Relaxed point defects in BaZn2As2 (P-3m1)

Each is one defect in a periodic cell, named by the atoms that it adds and removes. Nearby atoms may have rearranged, and its site needn't be the most stable one. Unless it was free, the lattice is the bulk crystal's, which may come from another functional.

One As vacancy (As19Ba10Zn20, charge +3), relaxed in r2SCAN:
49
Lattice="-6.4185 -3.7057 -7.5933 -10.6975 3.7057 0 4.279 7.4114 -7.5933" pbc="T T T"
As -10.71 6.159 -13.054
As -6.428 6.223 -13.058
As -4.291 2.443 -13.043
Zn -8.562 4.92 -12.37
Zn -12.858 4.93 -12.304
Zn -4.809 4.65 -12.181
Zn -10.156 8.353 -12.188
Zn -12.839 2.425 -10.458
Zn -8.537 2.447 -10.479
Zn -4.257 2.385 -10.43
Zn -10.714 6.088 -10.443
Zn -6.462 6.227 -10.441
Zn -2.144 6.161 -10.255
As -10.679 1.211 -9.777
As -8.547 4.928 -9.807
As -4.242 4.945 -9.84
As -0.038 4.941 -9.843
As -6.405 1.217 -9.748
As -12.84 4.897 -9.744
As -6.438 8.661 -9.732
Ba -4.222 0.007 -7.66
Ba -8.597 0.053 -7.67
Ba -12.831 -0.017 -7.649
Ba -10.665 3.713 -7.64
Ba -6.421 3.737 -7.638
Ba -2.111 3.687 -7.58
Ba -8.594 7.393 -7.613
Ba -4.298 7.418 -7.582
Ba 0.012 7.418 -7.603
Ba -6.432 11.079 -7.642
As -8.576 2.527 -5.453
As -4.253 2.497 -5.458
As -2.132 6.184 -5.464
As -12.782 2.493 -5.446
As -0.015 2.475 -5.428
As -6.425 6.202 -5.433
Zn -4.273 4.996 -4.759
Zn -10.66 1.266 -4.703
Zn -2.121 1.261 -4.7
Zn -0.038 4.921 -4.744
Zn -8.575 5.02 -4.749
Zn -6.421 1.86 -4.58
Zn 0.016 2.462 -2.854
Zn -12.812 2.515 -2.831
Zn -8.619 2.485 -2.836
Zn -4.21 2.463 -2.843
As -6.427 1.181 -2.247
As -8.565 4.926 -2.157
As -2.122 1.24 -2.136

One As vacancy (As19Ba10Zn20, charge +1), loosely relaxed in r2SCAN:
49
Lattice="-6.4185 -3.7057 -7.5933 -10.6975 3.7057 0 4.279 7.4114 -7.5933" pbc="T T T"
As -4.256 2.515 -13.022
As -10.71 6.204 -13.02
As -6.369 6.194 -13.023
Zn -4.307 4.938 -12.271
Zn -12.841 4.962 -12.328
Zn -8.54 4.959 -12.328
Zn -10.582 8.588 -12.244
Zn -2.143 6.161 -10.946
Zn -12.839 2.449 -10.437
Zn -8.553 2.464 -10.44
Zn -4.277 2.467 -10.437
Zn -10.695 6.17 -10.434
Zn -6.409 6.163 -10.432
As -8.555 4.94 -9.764
As -4.227 4.954 -9.78
As -0.064 4.957 -9.78
As -10.691 1.212 -9.743
As -6.416 1.224 -9.742
As -12.843 4.924 -9.741
As -6.424 8.645 -9.73
Ba -6.428 -3.684 -7.596
Ba -12.831 -0.029 -7.584
Ba -8.542 -0.015 -7.595
Ba -4.28 0.005 -7.598
Ba -10.71 3.717 -7.594
Ba -6.394 3.709 -7.599
Ba -2.152 3.714 -7.584
Ba -8.573 7.428 -7.587
Ba -4.268 7.404 -7.596
Ba -0.028 7.416 -7.595
As -4.285 2.45 -5.433
As -12.846 2.489 -5.411
As -8.568 2.455 -5.423
As 0.015 2.488 -5.415
As -6.421 6.193 -5.42
As -2.144 6.186 -5.408
Zn -10.697 1.235 -4.715
Zn -6.429 1.345 -4.673
Zn -2.131 1.256 -4.731
Zn -4.297 4.943 -4.739
Zn -8.558 4.953 -4.738
Zn 0.002 4.974 -4.736
Zn -4.284 2.456 -2.85
Zn -0.004 2.455 -2.852
Zn -12.847 2.446 -2.832
Zn -8.553 2.46 -2.842
As -6.422 1.168 -2.206
As -2.148 1.221 -2.151
As -8.562 4.923 -2.151

One Ba vacancy (As20Ba9Zn20, charge -2), relaxed in r2SCAN:
49
Lattice="-6.4185 -3.7057 -7.5933 -10.6975 3.7057 0 4.279 7.4114 -7.5933" pbc="T T T"
As -6.431 6.178 -13.051
As -4.252 2.5 -12.99
As -10.731 6.207 -12.994
Zn -4.271 4.944 -12.337
Zn -0.023 4.936 -12.345
Zn -12.835 4.98 -12.338
Zn -8.601 4.986 -12.325
Zn -12.87 2.43 -10.448
Zn -8.558 2.456 -10.438
Zn -4.283 2.457 -10.447
Zn -10.7 6.159 -10.442
Zn -6.416 6.213 -10.448
Zn -2.139 6.166 -10.445
As -10.7 1.197 -9.762
As -6.415 8.674 -9.794
As -6.432 1.204 -9.742
As -12.853 4.908 -9.724
As -8.548 4.938 -9.731
As -4.294 4.95 -9.729
As 0.01 4.931 -9.738
Ba -8.523 -0.108 -7.603
Ba -4.341 -0.107 -7.604
Ba -12.937 -0.004 -7.601
Ba -10.692 3.691 -7.6
Ba -6.416 3.705 -7.597
Ba -2.147 3.712 -7.6
Ba 0.106 7.412 -7.596
Ba -8.489 7.509 -7.595
Ba -4.313 7.508 -7.596
As -12.849 2.476 -5.461
As -8.542 2.453 -5.471
As -4.289 2.468 -5.467
As 0.013 2.497 -5.476
As -6.404 6.197 -5.455
As -6.421 -1.27 -5.405
As -2.134 6.208 -5.436
Zn -10.7 1.238 -4.753
Zn -2.143 1.247 -4.758
Zn -8.557 4.948 -4.759
Zn -4.276 4.949 -4.76
Zn -6.417 1.19 -4.748
Zn 0.034 4.973 -4.747
Zn -4.237 2.419 -2.87
Zn -0.002 2.419 -2.862
Zn -12.815 2.469 -2.854
Zn -8.569 2.462 -2.864
As -2.108 1.197 -2.205
As -8.584 4.905 -2.213
As -6.406 1.226 -2.147

One Zn vacancy (As20Ba10Zn19, charge -2), relaxed in r2SCAN:
49
Lattice="-6.4185 -3.7057 -7.5933 -10.6975 3.7057 0 4.279 7.4114 -7.5933" pbc="T T T"
As -4.275 2.503 -13.027
As -10.7 6.193 -13.017
As -6.415 6.172 -13.017
Zn -12.838 4.96 -12.353
Zn -8.564 4.96 -12.343
Zn -4.157 5.038 -12.248
Zn -0.136 5.029 -12.24
Zn -12.839 2.481 -10.453
Zn -8.553 2.457 -10.44
Zn -4.339 2.484 -10.427
Zn -6.411 6.076 -10.419
Zn -10.661 6.183 -10.415
As -6.452 1.188 -9.763
As -10.699 1.258 -9.761
As -12.855 4.937 -9.774
As -4.327 4.888 -9.751
As 0.063 4.891 -9.751
As -6.369 8.613 -9.776
As -8.576 4.895 -9.75
Ba -2.134 3.732 -7.68
Ba -4.235 7.396 -7.671
Ba -0.009 7.396 -7.67
Ba -12.849 0.014 -7.581
Ba -8.582 -0.012 -7.583
Ba -4.279 0.015 -7.583
Ba -10.706 3.712 -7.577
Ba -6.427 3.671 -7.589
Ba -8.525 7.407 -7.607
Ba -6.414 11.103 -7.593
As -6.419 -1.216 -5.555
As 0.005 2.493 -5.452
As -12.856 2.486 -5.424
As -8.553 2.47 -5.42
As -4.272 2.48 -5.429
As -6.394 6.176 -5.445
As -2.123 6.184 -5.436
Zn -10.704 1.249 -4.755
Zn -2.148 1.246 -4.758
Zn -8.562 4.943 -4.758
Zn -4.262 4.935 -4.757
Zn 0.024 4.964 -4.755
Zn -6.414 1.122 -4.659
Zn -0.024 2.449 -2.854
Zn -12.815 2.374 -2.828
Zn -8.489 2.483 -2.817
Zn -4.329 2.492 -2.824
As -2.146 1.208 -2.187
As -6.405 1.289 -2.154
As -8.573 4.967 -2.18

One interstitial As atom (As21Ba10Zn20, charge +1), loosely relaxed in r2SCAN:
51
Lattice="-6.4185 -3.7057 -7.5933 -10.6975 3.7057 0 4.279 7.4114 -7.5933" pbc="T T T"
Ba -2.072 3.75 -15.049
As -6.494 6.199 -13.086
As -4.281 2.481 -13.036
As -10.507 5.985 -13.038
Zn -8.451 4.775 -12.378
Zn -4.521 4.975 -12.37
Zn -12.809 4.936 -12.331
Zn -10.007 8.274 -12.333
As -1.608 4.622 -11.41
Zn -8.545 2.391 -10.476
Zn -4.36 2.47 -10.474
Zn -10.62 5.94 -10.456
Zn -6.608 6.25 -10.478
Zn -2.814 6.539 -10.457
Zn -12.878 2.449 -10.441
As -10.717 1.223 -9.788
As -8.557 4.843 -9.765
As 0.269 4.836 -9.825
As -12.884 4.93 -9.777
As -4.577 4.989 -9.769
As -6.431 1.2 -9.748
As -6.417 8.684 -9.721
Ba -2.139 3.765 -7.762
Ba -12.837 0.042 -7.668
Ba -8.606 0.038 -7.641
Ba -4.27 -0.021 -7.573
Ba -10.674 3.705 -7.633
Ba -6.466 3.671 -7.554
Ba -8.517 7.37 -7.551
Ba -0.01 7.375 -7.641
Ba -4.329 7.369 -7.55
As -12.719 2.499 -5.485
As -4.236 2.485 -5.461
As 0 2.463 -5.47
As -2.085 6.079 -5.47
As -6.638 -1.035 -5.393
As -8.565 2.507 -5.415
As -6.411 6.161 -5.405
Zn -4.239 4.932 -4.766
Zn 0.014 4.884 -4.754
Zn -10.633 1.237 -4.721
Zn -2.114 1.288 -4.732
Zn -6.419 1.428 -4.687
Zn -8.592 4.958 -4.735
Zn -4.238 2.481 -2.894
Zn -0.002 2.462 -2.86
Zn -12.669 2.563 -2.906
Zn -8.603 2.514 -2.822
As -8.594 4.955 -2.153
As -2.131 1.244 -2.148
As -6.462 1.307 -2.13

One interstitial As atom (As21Ba10Zn20, charge +3), relaxed in r2SCAN:
51
Lattice="-6.4185 -3.7057 -7.5933 -10.6975 3.7057 0 4.279 7.4114 -7.5933" pbc="T T T"
As -6.526 6.243 -13.092
As -4.199 2.531 -12.99
As -10.746 6.24 -12.985
Zn -12.822 4.655 -12.366
Zn -4.528 5.077 -12.361
Zn -8.491 4.883 -12.269
As -2.081 3.692 -11.749
Zn -12.842 2.372 -10.507
Zn -8.585 2.426 -10.466
Zn -6.449 6.219 -10.478
Zn -4.425 2.385 -10.403
Zn -10.545 6.08 -10.382
Zn -2.176 6.32 -10.398
As -10.703 1.224 -9.783
As -6.481 1.163 -9.759
As -12.83 4.919 -9.849
As -4.317 4.932 -9.833
As 0.004 4.931 -9.835
As -6.422 8.636 -9.783
As -8.489 4.897 -9.75
Ba -12.864 0.053 -7.654
Ba -8.578 -0.025 -7.622
Ba -4.264 -0.019 -7.635
Ba -6.408 3.649 -7.616
Ba -10.649 3.719 -7.64
Ba -2.132 3.713 -7.647
Ba -8.537 7.409 -7.623
Ba -4.278 7.404 -7.628
Ba -0.007 7.422 -7.631
As -8.548 2.451 -5.464
As -4.247 2.459 -5.464
As 0.035 2.504 -5.487
As -12.728 2.555 -5.503
As -6.396 6.07 -5.514
As -2.126 6.19 -5.464
As -6.422 -1.32 -5.386
Zn -4.019 -2.29 -4.757
Zn -2.105 1.301 -4.774
Zn -8.574 4.93 -4.773
Zn -4.24 4.909 -4.761
Zn -10.671 1.272 -4.746
Zn -6.396 1.395 -4.673
Zn -0.073 4.89 -4.692
Zn -0.008 2.416 -2.906
Zn -12.777 2.509 -2.908
Zn -8.584 2.475 -2.881
Zn -4.259 2.471 -2.882
As -2.155 1.224 -2.212
As -8.568 4.937 -2.223
As -6.429 1.287 -2.148
Ba -10.695 3.712 -0.148

One interstitial As atom (As21Ba10Zn20, charge -1), loosely relaxed in r2SCAN:
51
Lattice="-6.4185 -3.7057 -7.5933 -10.6975 3.7057 0 4.279 7.4114 -7.5933" pbc="T T T"
Ba -2.16 3.681 -15.14
As -6.439 6.351 -13.064
As -10.635 6.194 -13.002
Zn -12.72 4.734 -12.364
Zn -8.501 4.959 -12.414
Zn -0.046 4.991 -12.307
As -3.289 3.539 -12.148
Zn -4.33 5.656 -12.144
Zn -8.523 2.39 -10.525
Zn -10.723 6.144 -10.476
Zn -12.814 2.393 -10.449
Zn -6.461 6.191 -10.418
Zn -2.138 6.246 -10.388
Zn -4.246 2.553 -10.193
As -6.352 1.225 -9.877
As -8.555 4.818 -9.883
As -10.656 1.193 -9.785
As -12.812 4.86 -9.775
As -0.012 4.943 -9.772
As -6.414 8.662 -9.795
As -4.356 5.1 -9.546
Ba -8.567 7.144 -7.835
Ba -8.496 0.036 -7.655
Ba -12.828 0.032 -7.602
Ba -4.252 0.016 -7.63
Ba -10.675 3.654 -7.625
Ba -6.374 3.679 -7.608
Ba -2.096 3.711 -7.619
Ba 0.115 7.419 -7.546
Ba -4.225 7.524 -7.544
As 2.158 5.56 -5.865
As 0.004 2.369 -5.465
As -4.17 2.524 -5.46
As -2.053 6.195 -5.485
As -6.342 -0.962 -5.386
As -12.866 2.486 -5.439
As -8.515 2.507 -5.442
As -6.329 6.049 -5.428
Zn -2.118 1.206 -4.777
Zn -10.711 1.352 -4.756
Zn 0.017 4.812 -4.838
Zn -8.531 4.921 -4.751
Zn -4.18 4.936 -4.798
Zn -6.313 1.421 -4.732
Zn -4.227 2.449 -2.864
Zn 0.04 2.423 -2.89
Zn -12.822 2.472 -2.852
Zn -8.53 2.456 -2.859
As -2.106 1.231 -2.176
As -8.554 4.905 -2.159
As -6.371 1.265 -2.138

One interstitial As atom (As21Ba10Zn20, charge +2, atomic moments summing to 0.5 μB), loosely relaxed in r2SCAN:
51
Lattice="-6.4185 -3.7057 -7.5933 -10.6975 3.7057 0 4.279 7.4114 -7.5933" pbc="T T T"
Ba -2.118 3.707 -15.136
As -6.493 6.206 -13.087
As -4.305 2.471 -13.044
As -10.578 6.066 -13.028
Zn -8.483 4.829 -12.354
Zn -4.535 4.938 -12.4
Zn -12.864 4.906 -12.323
Zn -10.017 8.361 -12.325
As -1.715 4.454 -11.388
Zn -12.863 2.431 -10.452
Zn -8.534 2.392 -10.471
Zn -4.334 2.413 -10.478
Zn -6.554 6.243 -10.494
Zn -2.76 6.593 -10.473
Zn -10.583 5.922 -10.435
As -10.701 1.23 -9.778
As -8.51 4.844 -9.758
As 0.159 4.836 -9.841
As -12.845 4.917 -9.77
As -4.479 4.973 -9.787
As -6.422 1.197 -9.746
As -6.439 8.666 -9.743
Ba -12.838 0.029 -7.659
Ba -2.143 3.72 -7.665
Ba -8.587 0.018 -7.635
Ba -4.283 -0.003 -7.591
Ba -10.633 3.718 -7.629
Ba -6.44 3.661 -7.562
Ba -8.528 7.373 -7.556
Ba -0.03 7.396 -7.635
Ba -4.317 7.409 -7.547
As -12.698 2.527 -5.484
As 0.005 2.474 -5.461
As -2.116 6.128 -5.466
As -6.561 -1.13 -5.365
As -8.542 2.49 -5.426
As -4.243 2.481 -5.445
As -6.415 6.161 -5.42
Zn -4.25 4.945 -4.76
Zn -10.616 1.241 -4.743
Zn -2.109 1.314 -4.731
Zn -6.404 1.43 -4.672
Zn -0.014 4.909 -4.747
Zn -8.576 4.957 -4.741
Zn -4.239 2.503 -2.881
Zn 0.001 2.461 -2.864
Zn -12.688 2.574 -2.917
Zn -8.629 2.536 -2.836
As -2.147 1.242 -2.155
As -8.593 4.959 -2.161
As -6.473 1.347 -2.12

One interstitial Ba atom (As20Ba11Zn20, charge +2), loosely relaxed in r2SCAN:
51
Lattice="-6.4185 -3.7057 -7.5933 -10.6975 3.7057 0 4.279 7.4114 -7.5933" pbc="T T T"
As -10.598 6.078 -13.05
As -6.552 6.27 -13.087
As -4.4 2.407 -13.041
Zn -12.769 4.546 -12.408
Zn -8.505 4.834 -12.382
Zn -4.578 5.175 -12.372
Ba -2.129 3.7 -11.463
Zn -4.563 2.194 -10.481
Zn -12.851 2.31 -10.495
Zn -8.583 2.397 -10.525
Zn -10.384 5.984 -10.466
Zn -6.465 6.244 -10.461
Zn -2.157 6.532 -10.421
As -6.551 1.107 -9.768
As -10.699 1.212 -9.797
As -12.84 4.784 -9.827
As -8.422 4.837 -9.767
As -4.364 4.997 -9.808
As 0.119 4.997 -9.812
As -6.404 8.66 -9.765
Ba -10.62 3.711 -7.669
Ba -8.622 0.001 -7.607
Ba -4.277 -0.001 -7.642
Ba -12.88 0.083 -7.63
Ba -6.388 3.609 -7.627
Ba -2.119 3.693 -7.598
Ba -8.538 7.378 -7.626
Ba -4.269 7.398 -7.634
Ba -0.016 7.438 -7.634
As -8.557 2.487 -5.455
As -4.227 2.473 -5.467
As 0.016 2.465 -5.499
As -12.69 2.598 -5.496
As -6.418 5.99 -5.517
As -2.148 6.139 -5.494
As -6.408 -1.061 -5.437
Zn -2.097 1.304 -4.767
Zn -8.603 4.916 -4.783
Zn -4.253 4.896 -4.773
Zn -0.09 4.875 -4.807
Zn -4.007 -2.088 -4.75
Zn -10.663 1.287 -4.735
Zn -6.399 1.395 -4.749
Zn -0.014 2.401 -2.913
Zn -12.727 2.535 -2.86
Zn -8.582 2.5 -2.885
Zn -4.23 2.496 -2.886
As -2.137 1.242 -2.181
As -8.598 4.926 -2.201
As -6.413 1.404 -2.144
Ba -10.706 3.712 -0.084

One interstitial Zn atom (As20Ba10Zn21, charge +2), loosely relaxed in r2SCAN:
51
Lattice="-6.4185 -3.7057 -7.5933 -10.6975 3.7057 0 4.279 7.4114 -7.5933" pbc="T T T"
As -6.476 6.225 -13.087
As -4.233 2.519 -13.021
As -10.741 6.228 -13.022
Zn -12.832 4.817 -12.384
Zn -4.434 5.035 -12.406
Zn 0.154 5.046 -12.391
Zn -8.55 4.94 -12.324
Zn -2.132 3.776 -11.692
Zn -12.828 2.403 -10.494
Zn -8.567 2.444 -10.476
Zn -6.424 6.178 -10.508
Zn -4.34 2.375 -10.416
Zn -10.624 6.093 -10.409
Zn -2.124 6.263 -10.404
As -10.697 1.215 -9.789
As -6.446 1.187 -9.765
As -12.832 4.916 -9.801
As -8.512 4.912 -9.77
As -4.236 4.9 -9.827
As -0.021 4.901 -9.812
As -6.42 8.607 -9.783
Ba -12.84 0.006 -7.638
Ba -8.564 -0.023 -7.625
Ba -4.287 0.004 -7.619
Ba -10.676 3.701 -7.615
Ba -6.386 3.67 -7.605
Ba -2.139 3.695 -7.579
Ba -8.536 7.423 -7.614
Ba -4.279 7.422 -7.614
Ba -0.001 7.431 -7.618
As -12.778 2.529 -5.479
As -4.275 2.473 -5.452
As 0.025 2.502 -5.466
As -6.406 6.152 -5.487
As -2.128 6.206 -5.457
As -6.411 -1.269 -5.438
As -8.542 2.462 -5.449
Zn -10.678 1.267 -4.756
Zn -2.128 1.295 -4.772
Zn -8.561 4.945 -4.771
Zn -4.256 4.942 -4.765
Zn -6.405 1.284 -4.722
Zn -0.029 4.942 -4.724
Zn -0.002 2.421 -2.894
Zn -12.8 2.461 -2.902
Zn -8.574 2.453 -2.875
Zn -4.274 2.451 -2.881
As -6.425 1.247 -2.16
As -2.153 1.206 -2.205
As -8.556 4.927 -2.21
Ba -10.696 3.703 -0.132

One interstitial Zn atom (As20Ba10Zn21, charge +1, atomic moments summing to 0.5 μB), relaxed in r2SCAN:
51
Lattice="-6.4185 -3.7057 -7.5933 -10.6975 3.7057 0 4.279 7.4114 -7.5933" pbc="T T T"
As -6.436 6.216 -13.073
As -4.252 2.484 -13.041
As -10.686 6.188 -13.027
Zn -12.823 4.824 -12.413
Zn -8.522 4.93 -12.361
Zn -4.365 5 -12.418
Zn 0.107 5.013 -12.409
Zn -2.122 3.707 -11.446
Zn -12.837 2.393 -10.491
Zn -8.574 2.449 -10.487
Zn -6.428 6.186 -10.498
Zn -4.352 2.393 -10.437
Zn -10.6 6.11 -10.424
Zn -2.155 6.279 -10.424
As -10.698 1.216 -9.785
As -6.449 1.199 -9.792
As -12.832 4.924 -9.819
As -8.519 4.907 -9.783
As -4.283 4.922 -9.817
As -0.021 4.923 -9.804
As -6.426 8.629 -9.779
Ba -12.837 0.02 -7.626
Ba -8.548 0.005 -7.623
Ba -4.277 -0.005 -7.627
Ba -10.685 3.703 -7.627
Ba -6.416 3.685 -7.625
Ba -2.133 3.701 -7.612
Ba -8.559 7.403 -7.623
Ba -4.274 7.409 -7.623
Ba 0.004 7.414 -7.626
As -12.792 2.513 -5.46
As -8.549 2.483 -5.458
As -4.26 2.481 -5.461
As 0.017 2.485 -5.464
As -6.401 6.131 -5.477
As -2.13 6.192 -5.467
As -6.405 -1.231 -5.429
Zn -10.676 1.266 -4.754
Zn -6.404 1.301 -4.763
Zn -2.13 1.275 -4.767
Zn -8.569 4.941 -4.77
Zn -4.25 4.933 -4.769
Zn -0.017 4.945 -4.776
Zn -0.005 2.436 -2.89
Zn -12.82 2.474 -2.879
Zn -8.575 2.462 -2.878
Zn -4.275 2.463 -2.879
As -2.151 1.222 -2.196
As -6.43 1.269 -2.18
As -8.571 4.926 -2.197
Ba -10.689 3.713 -0.05

As in place of one Ba atom (As21Ba9Zn20, charge +1), loosely relaxed in r2SCAN:
50
Lattice="-6.4185 -3.7057 -7.5933 -10.6975 3.7057 0 4.279 7.4114 -7.5933" pbc="T T T"
As -2.157 3.682 -14.093
As -6.404 6.221 -13.103
As -4.178 2.541 -13.007
As -10.871 6.278 -13.035
Zn 0.138 5.035 -12.257
Zn -8.168 4.738 -12.245
Zn -12.859 4.797 -12.236
Zn -4.394 5.009 -12.25
Zn -12.879 2.39 -10.468
Zn -8.591 2.436 -10.466
Zn -4.237 2.493 -10.465
Zn -2.13 6.11 -10.501
Zn -10.765 6.189 -10.472
Zn -6.41 6.268 -10.441
As -6.399 1.223 -9.866
As -10.699 1.185 -9.801
As 0.021 4.939 -9.755
As -8.592 4.965 -9.848
As -6.415 8.692 -9.774
As -12.858 4.895 -9.736
As -4.296 4.967 -9.745
Ba -8.476 -0.088 -7.667
Ba -10.711 3.704 -7.65
Ba -6.435 3.715 -7.674
Ba -2.128 3.677 -7.651
Ba 0.113 7.444 -7.669
Ba -4.342 -0.102 -7.637
Ba -12.918 -0.025 -7.648
Ba -8.498 7.495 -7.629
Ba -4.315 7.512 -7.635
As -6.419 -1.439 -5.468
As -12.799 2.49 -5.503
As -8.578 2.485 -5.523
As -4.268 2.494 -5.526
As 0.017 2.463 -5.527
As -6.409 6.164 -5.502
As -2.138 6.184 -5.534
Zn -2.146 1.247 -4.76
Zn -4.298 4.947 -4.765
Zn -8.555 4.956 -4.762
Zn -10.692 1.276 -4.717
Zn -0.233 4.79 -4.733
Zn -6.428 1.713 -4.65
Zn -4.183 2.412 -2.881
Zn 0.02 2.388 -2.896
Zn -12.785 2.484 -2.868
Zn -8.604 2.476 -2.856
As -6.408 1.182 -2.261
As -2.076 1.194 -2.216
As -8.586 4.898 -2.212

As in place of one Ba atom (As21Ba9Zn20, charge -1), relaxed in r2SCAN:
50
Lattice="-6.4185 -3.7057 -7.5933 -10.6975 3.7057 0 4.279 7.4114 -7.5933" pbc="T T T"
As -6.486 6.19 -13.099
As -4.327 2.476 -13.004
As -10.886 6.081 -12.926
Zn -12.997 4.859 -12.315
Zn -8.495 4.925 -12.343
Zn -4.424 4.885 -12.335
Zn 0.219 5.082 -12.276
Zn -12.869 2.423 -10.492
Zn -8.583 2.414 -10.463
Zn -4.321 2.431 -10.455
Zn -6.424 6.22 -10.481
Zn -2.147 6.135 -10.415
Zn -10.758 6.164 -10.386
As -10.732 1.185 -9.782
As -6.454 1.18 -9.762
As -8.575 4.941 -9.814
As -4.311 4.931 -9.754
As 0.012 4.932 -9.791
As -6.405 8.664 -9.796
As -12.884 4.89 -9.732
Ba -8.563 -0.111 -7.656
Ba -4.336 -0.169 -7.61
Ba -13.022 0.03 -7.607
Ba -10.677 3.692 -7.643
Ba -6.448 3.684 -7.647
Ba -2.162 3.696 -7.625
Ba 0.072 7.402 -7.635
Ba -8.507 7.497 -7.626
Ba -4.336 7.453 -7.644
As -16.18 0.543 -6.661
As -8.537 2.404 -5.52
As -12.724 2.535 -5.468
As -4.267 2.461 -5.502
As 0.013 2.5 -5.522
As -6.432 6.144 -5.514
As -2.181 6.198 -5.471
As -6.571 -1.314 -5.346
Zn -2.094 1.291 -4.773
Zn -8.549 4.916 -4.835
Zn -4.314 4.935 -4.765
Zn -0.002 4.96 -4.775
Zn -10.66 1.228 -4.748
Zn -6.385 1.364 -4.726
Zn -4.237 2.414 -2.881
Zn -0.006 2.419 -2.899
Zn -8.585 2.466 -2.879
Zn -12.742 2.501 -2.837
As -8.583 4.914 -2.338
As -6.424 1.219 -2.201
As -2.111 1.2 -2.217

As in place of one Ba atom (As21Ba9Zn20, charge -3), loosely relaxed in r2SCAN:
50
Lattice="-6.4185 -3.7057 -7.5933 -10.6975 3.7057 0 4.279 7.4114 -7.5933" pbc="T T T"
As -6.523 6.163 -13.096
As -4.277 2.496 -12.99
As -10.646 6 -12.945
Zn -10.682 8.519 -12.531
Zn -8.566 4.841 -12.35
Zn -12.845 4.953 -12.374
Zn -4.463 4.937 -12.299
Zn -12.845 2.403 -10.496
Zn -8.557 2.398 -10.46
Zn -4.307 2.39 -10.45
Zn -6.432 6.181 -10.482
Zn -10.682 6.074 -10.425
Zn -2.103 6.094 -10.294
As 0.034 4.873 -9.853
As -10.707 1.165 -9.759
As -6.45 1.162 -9.76
As -12.852 4.858 -9.77
As -6.403 8.634 -9.801
As -8.532 4.895 -9.728
As -4.309 4.874 -9.711
Ba -8.451 -0.21 -7.589
Ba -13.109 0.038 -7.609
Ba -4.321 -0.03 -7.56
Ba -2.131 3.649 -7.64
Ba -10.686 3.658 -7.623
Ba -6.452 3.67 -7.612
Ba -4.288 7.439 -7.627
Ba 0.106 7.39 -7.643
Ba -8.494 7.485 -7.616
As -5.965 -2.514 -6.842
As -12.801 2.477 -5.467
As -8.568 2.468 -5.509
As -4.252 2.534 -5.477
As 0.021 2.478 -5.517
As -2.092 6.12 -5.477
As -6.389 6.189 -5.524
As -6.714 -1.026 -5.082
Zn -8.543 4.946 -4.857
Zn -10.693 1.214 -4.761
Zn -2.113 1.254 -4.786
Zn -6.406 1.432 -4.759
Zn 0.052 4.923 -4.788
Zn -4.261 4.973 -4.772
Zn -12.79 2.44 -2.886
Zn -4.241 2.417 -2.871
Zn -8.583 2.456 -2.885
Zn 0.005 2.384 -2.846
As -8.554 4.917 -2.361
As -2.13 1.169 -2.261
As -6.41 1.231 -2.168

As in place of one Zn atom (As21Ba10Zn19, charge +1), relaxed in r2SCAN:
50
Lattice="-6.4185 -3.7057 -7.5933 -10.6975 3.7057 0 4.279 7.4114 -7.5933" pbc="T T T"
Ba -2.135 3.704 -15.174
As -4.286 2.46 -13.029
As -10.682 6.176 -13.027
As -6.419 6.194 -13.032
Zn -8.555 4.942 -12.35
Zn -4.343 4.91 -12.382
Zn -10.608 8.619 -12.387
Zn -12.833 4.953 -12.338
Zn -8.548 2.444 -10.456
Zn -4.291 2.371 -10.462
Zn -10.697 6.071 -10.466
Zn -6.463 6.196 -10.475
Zn -12.838 2.444 -10.437
As -2.123 6.149 -10.435
As -10.691 1.232 -9.756
As -12.849 4.909 -9.756
As -8.543 4.913 -9.77
As -4.354 4.871 -9.793
As 0.061 4.873 -9.798
As -6.426 1.213 -9.743
As -6.426 8.642 -9.743
Ba -12.812 0.022 -7.585
Ba -8.554 0.006 -7.585
Ba -4.266 -0.003 -7.578
Ba -10.682 3.71 -7.601
Ba -6.432 3.696 -7.568
Ba -2.131 3.68 -7.571
Ba -8.547 7.394 -7.573
Ba -4.294 7.41 -7.582
Ba 0.017 7.411 -7.586
As -6.405 -1.221 -5.408
As -12.804 2.495 -5.433
As -8.561 2.504 -5.422
As -4.26 2.499 -5.428
As 0.007 2.478 -5.418
As -6.41 6.194 -5.424
As -2.131 6.188 -5.45
Zn -6.419 1.341 -4.767
Zn -10.68 1.256 -4.744
Zn -2.12 1.261 -4.727
Zn -0.016 4.941 -4.735
Zn -8.554 4.974 -4.723
Zn -4.266 4.976 -4.747
Zn -12.779 2.506 -2.873
Zn -8.617 2.499 -2.855
Zn -4.228 2.505 -2.864
Zn 0.009 2.453 -2.828
As -6.418 1.308 -2.192
As -2.14 1.23 -2.143
As -8.558 4.939 -2.15

Ba in place of one As atom (As19Ba11Zn20, charge +1), loosely relaxed in r2SCAN:
50
Lattice="-6.4185 -3.7057 -7.5933 -10.6975 3.7057 0 4.279 7.4114 -7.5933" pbc="T T T"
As -4.223 2.354 -13.09
As -10.678 6.085 -13.093
As -6.329 6.147 -13.08
Zn -10.733 8.516 -12.482
Zn -12.794 4.868 -12.397
Zn -8.516 4.879 -12.416
Zn -4.46 4.682 -12.309
Zn -8.542 2.408 -10.541
Zn -4.261 2.375 -10.506
Zn -12.853 2.45 -10.486
Zn -10.68 6.124 -10.544
Zn -6.455 6.133 -10.497
As -10.731 1.158 -9.881
As -0.011 4.879 -9.919
As -6.406 1.15 -9.821
As -12.812 4.913 -9.841
As -8.575 4.868 -9.845
As -4.293 4.863 -9.838
As -6.445 8.581 -9.826
Zn -2.136 6.046 -9.623
Ba -8.698 -0.029 -7.869
Ba -4.155 -0.059 -7.831
Ba -6.446 3.631 -7.685
Ba -10.709 3.655 -7.66
Ba -8.567 7.333 -7.693
Ba -6.405 11.045 -7.675
Ba -12.843 -0.032 -7.601
Ba -2.116 3.592 -7.581
Ba -4.348 7.335 -7.581
Ba 0.069 7.349 -7.584
As -8.594 2.397 -5.514
As -4.238 2.398 -5.454
As 0.024 2.441 -5.49
As -12.898 2.45 -5.483
As -2.079 6.127 -5.49
As -6.42 6.051 -5.436
Zn -4.167 4.903 -4.862
Ba -6.456 0.111 -4.769
Zn -10.742 1.224 -4.822
Zn -2.079 1.193 -4.808
Zn -8.667 4.876 -4.848
Zn 0.023 4.882 -4.823
Zn -6.41 3.417 -4.083
Zn -4.243 2.331 -2.873
Zn -12.835 2.409 -2.939
Zn -8.584 2.353 -2.887
Zn 0.008 2.395 -2.92
As -8.563 4.841 -2.268
As -2.101 1.142 -2.242
As -6.422 1.179 -1.962
